Relaxed structures: P63mc AlN(10-10) on P2/c Lu2WO6(101)

5 cells of AlN(10-10) on 1 of Lu2WO6(101), with [0001] along [010]; the film is strained by +4.8% and −4.0% in the plane and +0.2% along its normal. The learned potential PET-MAD placed the film on the substrate, for up to three pairs of terminations. DFT then relaxed up to 6 Å on each side of the interface, with the rest of the substrate held and the rest of the film rigid, and the same atoms of each slab alone.

The interface (70 Al, 28 Lu, 70 N, 84 O and 14 W atoms), relaxed in r2SCAN+rVV10:
266
Lattice="5.2086 0 0 0 14.8851 0 0 0 50.4" pbc="T T F"
O 2.991 2.24 6.659
O 0.14 6.966 6.865
O 2.94 9.695 6.938
O 2.598 14.404 6.917
O 0.239 1.156 6.967
O 4.887 11.633 7.029
W 3.765 0.77 7.517
Lu 1.447 8.275 7.783
Lu 4.197 5.746 7.954
Lu 1.006 13.185 8.023
Lu 1.475 2.615 8.087
W 3.898 10.627 8.125
O 0.337 4.303 8.679
O 4.512 14.278 8.682
O 2.472 6.706 8.835
O 5.159 9.408 8.77
O 2.625 11.857 8.79
O 3.242 1.659 9.069
O 2.792 4.307 9.487
O 2.664 9.352 9.513
O 5.147 11.844 9.608
O 5.133 6.579 9.691
O 1.838 14.3 9.768
O 0.645 1.72 9.855
W 1.397 5.453 10.094
Lu 3.677 13.162 10.399
Lu 1.234 10.488 10.618
Lu 4.192 2.97 10.671
Lu 3.613 7.866 10.697
W 1.286 0.524 11.126
O 0.748 4.263 11.313
O 1.938 6.59 11.417
O 5.064 14.34 11.606
O 2.678 1.754 11.724
O 5.044 9.162 11.653
O 2.817 11.589 11.724
O 2.411 14.234 12.234
O 0.185 1.783 12.341
O 2.504 9.187 12.316
O 3.386 4.293 12.423
O 0.165 11.478 12.424
O 4.481 6.648 12.524
W 3.932 10.377 12.89
Lu 1.641 3.17 13.174
Lu 3.966 0.46 13.341
Lu 0.957 7.903 13.341
Lu 1.641 12.636 13.508
W 3.932 5.429 13.791
O 4.481 9.158 14.158
O 0.165 4.328 14.258
O 3.386 11.513 14.259
O 0.185 14.023 14.341
O 2.411 1.572 14.447
O 2.504 6.619 14.366
O 2.797 4.208 14.921
O 5.023 6.642 15.027
O 2.705 14.046 15.003
O 5.043 1.452 15.111
O 1.823 9.152 15.11
O 0.727 11.507 15.211
W 1.277 0.351 15.577
Lu 3.568 8.029 15.861
Lu 1.242 5.32 16.028
Lu 4.252 12.762 16.028
Lu 3.568 2.61 16.194
W 1.277 10.288 16.478
O 0.727 14.017 16.845
O 1.823 1.487 16.946
O 5.043 9.187 16.945
O 5.023 3.997 17.028
O 2.797 6.431 17.134
O 2.705 11.478 17.053
O 2.411 9.067 17.608
O 2.504 4.02 17.69
O 0.185 11.502 17.714
O 0.165 6.311 17.798
O 3.386 14.012 17.797
O 4.481 1.481 17.898
W 3.932 5.21 18.264
Lu 1.641 12.889 18.548
Lu 0.957 2.737 18.715
Lu 3.966 10.179 18.715
Lu 1.641 7.469 18.881
W 3.932 0.263 19.165
O 4.481 3.992 19.532
O 3.386 6.346 19.633
O 0.165 14.047 19.632
O 0.185 8.856 19.715
O 2.53 1.47 19.758
O 2.458 11.317 19.784
O 2.675 8.845 20.339
O 2.772 13.961 20.284
O 5.052 1.486 20.42
O 5.179 11.233 20.46
O 1.841 3.948 20.556
O 0.757 6.396 20.746
W 1.277 10.022 20.942
Lu 3.598 2.872 21.271
Lu 4.205 7.571 21.352
Lu 1.303 0.222 21.471
Lu 3.695 12.445 21.467
W 1.367 5.103 21.944
O 3.019 5.993 22.192
O 2.358 10.899 22.23
O 5.038 4.07 22.279
O 0.408 9.096 22.258
O 5.083 13.791 22.407
O 3.027 1.164 22.5
O 2.546 13.669 23.05
O 3.029 8.516 23.064
O 2.28 3.827 23.23
O 4.804 11.378 23.208
O 0.348 1.06 23.448
O 0.612 6.239 23.428
W 3.998 0.031 23.662
W 3.642 10.083 23.762
Lu 3.991 5.069 23.928
Lu 1.116 12.595 24.257
O 2.418 10.895 24.719
Lu 1.322 2.514 24.838
Lu 1.609 7.609 24.792
O 4.431 13.476 24.933
O 4.536 3.425 25.066
O 4.544 9.289 25.089
O 3.479 0.937 25.156
O 3.493 6.694 25.185
N 1.078 0.913 26.636
N 1.196 12.715 26.553
N 1.28 3.728 26.743
N 1.075 6.769 26.715
Al 4.528 12.828 26.702
Al 4.421 0.848 26.784
Al 4.589 3.732 26.823
Al 4.387 6.751 26.768
N 1.26 9.635 26.779
Al 4.643 9.676 26.874
Al 1.903 11.207 27.47
N 3.856 11.259 27.495
Al 1.797 14.246 27.467
N 3.798 5.228 27.626
Al 1.855 5.257 27.554
N 3.738 14.227 27.615
Al 1.861 2.278 27.705
N 3.777 2.297 27.705
Al 1.85 8.221 27.715
N 3.778 8.236 27.694
N 1.22 11.234 29.318
N 1.177 14.208 29.316
N 1.181 2.285 29.444
N 1.203 5.265 29.371
Al 4.476 5.262 29.405
Al 4.473 8.234 29.447
Al 4.489 11.244 29.354
Al 4.447 14.208 29.388
Al 4.466 2.285 29.451
N 1.187 8.231 29.459
Al 1.85 0.78 30.31
N 3.786 0.791 30.337
Al 1.865 3.787 30.317
N 3.8 3.784 30.337
Al 1.863 6.736 30.327
N 3.797 6.742 30.334
Al 1.864 9.758 30.3
N 3.811 9.759 30.306
Al 1.853 12.719 30.266
N 3.801 12.711 30.301
N 1.198 0.803 32.081
Al 4.471 0.802 32.092
N 1.198 3.78 32.081
Al 4.471 3.779 32.092
N 1.198 6.757 32.081
Al 4.471 6.756 32.092
N 1.198 9.734 32.081
Al 4.471 9.733 32.092
N 1.198 12.711 32.081
Al 4.471 12.71 32.092
Al 1.866 2.291 33.005
N 3.802 2.291 33.015
Al 1.866 5.269 33.005
N 3.802 5.268 33.015
Al 1.866 8.245 33.005
N 3.802 8.245 33.015
Al 1.866 11.223 33.005
N 3.802 11.222 33.015
Al 1.866 14.2 33.005
N 3.802 14.199 33.015
N 1.198 2.292 34.773
Al 4.471 2.29 34.783
N 1.198 5.269 34.773
Al 4.471 5.267 34.783
N 1.198 8.246 34.773
Al 4.471 8.244 34.783
N 1.198 11.223 34.773
Al 4.471 11.221 34.783
N 1.198 14.2 34.773
Al 4.471 14.198 34.783
Al 1.866 0.803 35.696
N 3.802 0.802 35.706
Al 1.866 3.78 35.696
N 3.802 3.779 35.706
Al 1.866 6.757 35.696
N 3.802 6.756 35.706
Al 1.866 9.734 35.696
N 3.802 9.733 35.706
Al 1.866 12.711 35.696
N 3.802 12.71 35.706
N 1.198 0.803 37.465
Al 4.471 0.802 37.475
N 1.198 3.78 37.465
Al 4.471 3.779 37.475
N 1.198 6.757 37.465
Al 4.471 6.756 37.475
N 1.198 9.734 37.465
Al 4.471 9.733 37.475
N 1.198 12.711 37.465
Al 4.471 12.71 37.475
Al 1.866 2.291 38.388
N 3.802 2.291 38.398
Al 1.866 5.269 38.388
N 3.802 5.268 38.398
Al 1.866 8.245 38.388
N 3.802 8.245 38.398
Al 1.866 11.223 38.388
N 3.802 11.222 38.398
Al 1.866 14.2 38.388
N 3.802 14.199 38.398
N 1.19 2.29 40.162
Al 4.457 2.289 40.173
N 1.19 5.267 40.162
Al 4.457 5.267 40.173
N 1.19 8.245 40.162
Al 4.457 8.244 40.173
N 1.19 11.222 40.162
Al 4.457 11.221 40.173
N 1.19 14.198 40.162
Al 4.457 14.198 40.173
Al 1.883 0.802 41.037
Al 1.883 3.779 41.037
Al 1.883 6.756 41.037
Al 1.883 9.733 41.037
Al 1.883 12.71 41.037
N 3.799 0.801 41.078
N 3.799 3.778 41.078
N 3.799 6.755 41.078
N 3.799 9.732 41.078
N 3.799 12.709 41.078
N 1.162 0.802 42.877
Al 4.43 0.802 42.937
N 1.162 3.779 42.877
Al 4.43 3.779 42.937
N 1.162 6.756 42.877
Al 4.43 6.756 42.937
N 1.162 9.733 42.877
Al 4.43 9.733 42.937
N 1.162 12.71 42.877
Al 4.43 12.71 42.937
Al 2.005 2.291 43.518
Al 2.005 5.268 43.518
Al 2.005 8.245 43.518
Al 2.005 11.222 43.518
Al 2.005 14.199 43.518
N 3.752 2.29 43.712
N 3.752 5.267 43.712
N 3.752 8.244 43.712
N 3.752 11.221 43.712
N 3.752 14.198 43.712

The strained slab of P63mc AlN(10-10) alone (70 Al and 70 N atoms), relaxed in r2SCAN+rVV10:
140
Lattice="5.2086 0 0 0 14.8851 0 0 0 30.24" pbc="T T F"
N 1.167 0.802 6.63
N 1.167 3.779 6.63
N 1.167 6.756 6.63
N 1.167 9.733 6.63
N 1.167 12.71 6.63
Al 4.63 0.802 6.835
Al 4.63 3.779 6.835
Al 4.63 6.756 6.835
Al 4.63 9.733 6.835
Al 4.63 12.71 6.835
Al 1.841 2.291 7.407
Al 1.841 5.268 7.407
Al 1.841 8.245 7.407
Al 1.841 11.222 7.408
Al 1.841 14.199 7.407
N 3.784 2.291 7.479
N 3.784 5.268 7.479
N 3.784 8.245 7.479
N 3.784 11.222 7.479
N 3.784 14.199 7.479
N 1.211 2.291 9.27
Al 4.5 2.291 9.31
N 1.212 5.268 9.27
Al 4.5 5.268 9.31
N 1.211 8.245 9.27
Al 4.5 8.245 9.31
N 1.211 11.222 9.27
Al 4.5 11.222 9.31
N 1.211 14.199 9.27
Al 4.5 14.199 9.31
Al 1.867 0.802 10.176
N 3.813 0.802 10.196
Al 1.867 3.78 10.176
N 3.813 3.779 10.196
Al 1.867 6.757 10.176
N 3.813 6.756 10.196
Al 1.867 9.734 10.176
N 3.813 9.733 10.196
Al 1.867 12.711 10.176
N 3.813 12.711 10.196
N 1.214 0.804 11.96
Al 4.486 0.802 11.971
N 1.214 3.781 11.96
Al 4.486 3.779 11.971
N 1.214 6.758 11.96
Al 4.486 6.756 11.971
N 1.214 9.735 11.96
Al 4.486 9.733 11.971
N 1.214 12.712 11.96
Al 4.486 12.71 11.971
Al 1.881 2.292 12.883
N 3.817 2.291 12.894
Al 1.881 5.269 12.883
N 3.817 5.268 12.894
Al 1.881 8.246 12.883
N 3.817 8.245 12.894
Al 1.881 11.223 12.883
N 3.817 11.222 12.894
Al 1.881 14.2 12.883
N 3.817 14.199 12.894
N 1.214 2.292 14.652
Al 4.486 2.291 14.662
N 1.214 5.269 14.652
Al 4.486 5.268 14.662
N 1.214 8.246 14.652
Al 4.486 8.245 14.662
N 1.214 11.223 14.652
Al 4.486 11.222 14.662
N 1.214 14.2 14.652
Al 4.486 14.199 14.662
Al 1.881 0.803 15.575
N 3.817 0.803 15.585
Al 1.881 3.78 15.575
N 3.817 3.78 15.585
Al 1.881 6.757 15.575
N 3.817 6.757 15.585
Al 1.881 9.735 15.575
N 3.817 9.734 15.585
Al 1.881 12.712 15.575
N 3.817 12.711 15.585
N 1.214 0.804 17.344
N 1.214 3.781 17.344
N 1.214 6.758 17.344
N 1.214 9.735 17.344
N 1.214 12.712 17.344
Al 4.486 0.802 17.354
Al 4.486 3.779 17.354
Al 4.486 6.756 17.354
Al 4.486 9.733 17.354
Al 4.486 12.71 17.354
Al 1.881 2.292 18.267
N 3.817 2.291 18.277
Al 1.881 5.269 18.267
N 3.817 5.268 18.277
Al 1.881 8.246 18.267
N 3.817 8.245 18.277
Al 1.881 11.223 18.267
N 3.817 11.222 18.277
Al 1.881 14.2 18.267
N 3.817 14.199 18.277
N 1.205 2.291 20.041
N 1.205 5.268 20.041
N 1.205 8.245 20.041
N 1.205 11.222 20.041
N 1.205 14.199 20.041
Al 4.472 2.29 20.052
Al 4.472 5.267 20.052
Al 4.472 8.244 20.052
Al 4.472 11.221 20.052
Al 4.472 14.198 20.052
Al 1.899 0.802 20.916
Al 1.899 3.779 20.916
Al 1.899 6.756 20.916
Al 1.899 9.733 20.916
Al 1.899 12.71 20.916
N 3.814 0.802 20.957
N 3.814 3.779 20.957
N 3.814 6.756 20.957
N 3.814 9.733 20.957
N 3.814 12.71 20.957
N 1.177 0.802 22.756
Al 4.445 0.802 22.816
N 1.177 3.779 22.756
Al 4.445 3.779 22.816
N 1.177 6.756 22.756
Al 4.445 6.756 22.816
N 1.177 9.733 22.756
Al 4.445 9.733 22.816
N 1.177 12.71 22.756
Al 4.445 12.71 22.816
Al 2.02 2.291 23.397
Al 2.02 5.268 23.397
Al 2.02 8.245 23.397
Al 2.02 11.222 23.397
Al 2.02 14.199 23.397
N 3.768 2.29 23.591
N 3.768 5.267 23.591
N 3.768 8.244 23.591
N 3.768 11.221 23.591
N 3.768 14.198 23.591

The interface (70 Al, 28 Lu, 70 N, 84 O and 14 W atoms), relaxed in r2SCAN+rVV10:
266
Lattice="5.2086 0 0 0 14.8851 0 0 0 50.4" pbc="T T F"
O 0.003 14.455 6.631
O 2.582 0.904 6.772
O 5.133 2.241 6.939
O 2.532 4.405 6.971
O 2.77 9.547 7.098
O 4.691 11.52 7.058
W 4.18 0.821 7.499
Lu 1.743 2.765 7.922
Lu 3.927 5.226 8.123
Lu 0.681 13.131 8.143
W 3.742 10.599 8.217
Lu 1.467 8.245 8.261
O 4.979 9.341 8.833
O 2.432 11.785 8.846
O 4.326 14.359 8.915
O 3.515 1.955 8.971
O 0.354 4.229 9.048
O 2.643 6.695 8.987
O 0.108 6.708 9.455
O 2.515 9.281 9.693
O 4.926 11.771 9.653
O 2.875 4.411 9.84
O 1.746 14.239 9.825
O 0.8 1.724 9.878
W 1.37 5.447 10.226
Lu 3.564 13.221 10.548
Lu 4.298 2.932 10.728
Lu 1.172 10.566 10.748
Lu 3.667 7.785 10.782
W 1.281 0.55 11.17
O 0.731 4.371 11.536
O 1.847 6.698 11.508
O 5.031 9.175 11.712
O 5.048 14.352 11.679
O 2.697 1.733 11.777
O 2.789 11.588 11.815
O 2.411 14.234 12.315
O 0.185 1.783 12.421
O 2.504 9.187 12.397
O 3.386 4.293 12.504
O 0.165 11.478 12.505
O 4.481 6.648 12.605
W 3.932 10.377 12.971
Lu 1.641 3.17 13.255
Lu 3.966 0.46 13.422
Lu 0.957 7.903 13.422
Lu 1.641 12.636 13.588
W 3.932 5.429 13.872
O 4.481 9.158 14.239
O 0.165 4.328 14.339
O 3.386 11.513 14.34
O 2.504 6.619 14.446
O 0.185 14.023 14.422
O 2.411 1.572 14.528
O 2.797 4.208 15.002
O 5.023 6.642 15.108
O 2.705 14.046 15.084
O 5.043 1.452 15.191
O 1.823 9.152 15.19
O 0.727 11.507 15.292
W 1.277 0.351 15.658
Lu 3.568 8.029 15.942
Lu 1.242 5.32 16.108
Lu 4.252 12.762 16.108
Lu 3.568 2.61 16.275
W 1.277 10.288 16.559
O 0.727 14.017 16.925
O 1.823 1.487 17.027
O 5.043 9.187 17.026
O 5.023 3.997 17.109
O 2.705 11.478 17.133
O 2.797 6.431 17.215
O 2.411 9.067 17.689
O 2.504 4.02 17.771
O 0.185 11.502 17.795
O 0.165 6.311 17.878
O 3.386 14.012 17.877
O 4.481 1.481 17.979
W 3.932 5.21 18.345
Lu 1.641 12.889 18.629
Lu 0.957 2.737 18.795
Lu 3.966 10.179 18.795
Lu 1.641 7.469 18.962
W 3.932 0.263 19.246
O 4.481 3.992 19.612
O 3.386 6.346 19.713
O 0.165 14.047 19.712
O 2.558 1.488 19.821
O 0.185 8.856 19.796
O 2.507 11.349 19.868
O 2.706 8.881 20.379
O 2.769 13.982 20.395
O 5.054 1.496 20.461
O 5.204 11.227 20.531
O 1.862 3.917 20.727
O 0.789 6.318 20.729
W 1.341 10.052 21.052
Lu 3.706 2.852 21.429
Lu 4.304 7.644 21.394
Lu 1.155 0.143 21.536
Lu 3.693 12.389 21.542
W 1.438 5.169 22.009
O 3.054 6.056 22.256
O 0.684 8.948 22.322
O 2.252 11.042 22.345
O 2.551 1.409 22.573
O 4.781 13.909 22.615
O 0.039 3.96 22.688
O 3.249 8.623 23.011
O 4.687 11.214 23.146
O 5.116 1.321 23.16
O 2.295 13.864 23.22
O 0.462 6.416 23.262
O 2.491 4.003 23.358
W 3.666 0.203 23.688
Lu 4.058 5.292 24.024
W 3.433 10.148 24.022
Lu 1.301 2.493 24.232
Lu 1.295 7.946 24.607
O 1.704 10.206 24.575
Lu 0.562 12.359 24.833
O 3.178 1.712 24.966
O 2.964 6.585 25.132
O 4.071 14.241 25.234
O 4.151 9.004 25.289
O 3.777 11.638 25.317
N 1.105 2.594 26.512
N 0.981 5.615 26.643
Al 3 2.466 26.682
N 1.271 14.426 26.674
Al 2.828 5.759 26.758
N 1.316 8.52 26.765
N 1.217 11.597 26.796
Al 3.117 14.459 26.831
Al 3.199 8.592 26.882
Al 3.098 11.563 26.952
Al 0.408 4.089 27.449
N 3.648 4.103 27.366
Al 0.528 1.07 27.481
N 3.801 1.104 27.642
Al 0.474 7.061 27.643
Al 0.573 10.042 27.599
N 3.774 7.073 27.728
Al 0.566 13.064 27.734
N 3.842 10.073 27.76
N 3.842 13.043 27.77
N 1.168 1.119 29.332
N 1.11 4.084 29.294
Al 3.052 4.091 29.32
Al 3.107 1.118 29.408
N 1.161 7.06 29.423
N 1.194 10.046 29.417
Al 3.088 7.075 29.464
Al 3.121 10.047 29.486
N 1.208 13.036 29.483
Al 3.13 13.041 29.499
Al 0.494 2.606 30.279
N 3.751 2.63 30.295
N 3.745 5.545 30.312
Al 0.485 5.559 30.304
Al 0.508 8.557 30.333
Al 0.515 11.529 30.343
Al 0.514 14.543 30.333
N 3.782 8.55 30.373
N 3.793 11.541 30.379
N 3.788 14.546 30.366
N 1.166 2.607 32.101
Al 3.102 2.606 32.111
N 1.166 5.585 32.101
Al 3.102 5.583 32.111
N 1.166 8.561 32.101
Al 3.102 8.56 32.111
N 1.166 11.538 32.101
Al 3.102 11.537 32.111
N 1.166 14.516 32.101
Al 3.102 14.514 32.111
Al 0.499 1.119 33.024
N 3.771 1.118 33.034
Al 0.499 4.096 33.024
N 3.771 4.095 33.034
Al 0.499 7.073 33.024
N 3.771 7.072 33.034
Al 0.499 10.05 33.024
N 3.771 10.049 33.034
Al 0.499 13.027 33.024
N 3.771 13.026 33.034
N 1.166 1.119 34.793
Al 3.102 1.118 34.803
N 1.166 4.096 34.793
Al 3.102 4.095 34.803
N 1.166 7.073 34.793
Al 3.102 7.072 34.803
N 1.166 10.05 34.793
Al 3.102 10.049 34.803
N 1.166 13.027 34.793
Al 3.102 13.026 34.803
Al 0.499 2.607 35.716
N 3.771 2.607 35.726
Al 0.499 5.584 35.716
N 3.771 5.584 35.726
Al 0.499 8.561 35.716
N 3.771 8.561 35.726
Al 0.499 11.538 35.716
N 3.771 11.538 35.726
Al 0.499 14.515 35.716
N 3.771 14.515 35.726
N 1.166 2.607 37.484
Al 3.102 2.606 37.495
N 1.166 5.585 37.484
Al 3.102 5.583 37.495
N 1.166 8.561 37.484
Al 3.102 8.56 37.495
N 1.166 11.538 37.484
Al 3.102 11.537 37.495
N 1.166 14.516 37.484
Al 3.102 14.514 37.495
Al 0.499 1.119 38.407
N 3.771 1.118 38.418
Al 0.499 4.096 38.407
N 3.771 4.095 38.418
Al 0.499 7.073 38.407
N 3.771 7.072 38.418
Al 0.499 10.05 38.407
N 3.771 10.049 38.418
Al 0.499 13.027 38.407
N 3.771 13.026 38.418
N 1.174 1.118 40.182
Al 3.116 1.117 40.193
N 1.174 4.095 40.182
Al 3.116 4.094 40.193
N 1.174 7.072 40.182
Al 3.116 7.071 40.193
N 1.174 10.049 40.182
Al 3.116 10.048 40.193
N 1.174 13.026 40.182
Al 3.116 13.025 40.193
Al 0.481 2.606 41.057
N 3.775 2.606 41.098
Al 0.481 5.583 41.057
N 3.775 5.583 41.098
Al 0.481 8.56 41.057
N 3.775 8.56 41.098
Al 0.481 11.537 41.057
N 3.775 11.537 41.098
Al 0.481 14.514 41.057
N 3.775 14.514 41.098
N 1.203 2.606 42.897
N 1.203 5.583 42.897
N 1.203 8.56 42.897
N 1.203 11.537 42.897
N 1.203 14.514 42.897
Al 3.143 2.606 42.957
Al 3.143 5.583 42.957
Al 3.143 8.56 42.957
Al 3.143 11.537 42.957
Al 3.143 14.514 42.957
Al 0.359 1.118 43.538
Al 0.359 4.095 43.538
Al 0.359 7.072 43.538
Al 0.359 10.049 43.538
Al 0.359 13.026 43.538
N 3.821 1.117 43.731
N 3.821 4.094 43.731
N 3.821 7.071 43.731
N 3.821 10.048 43.731
N 3.821 13.025 43.731
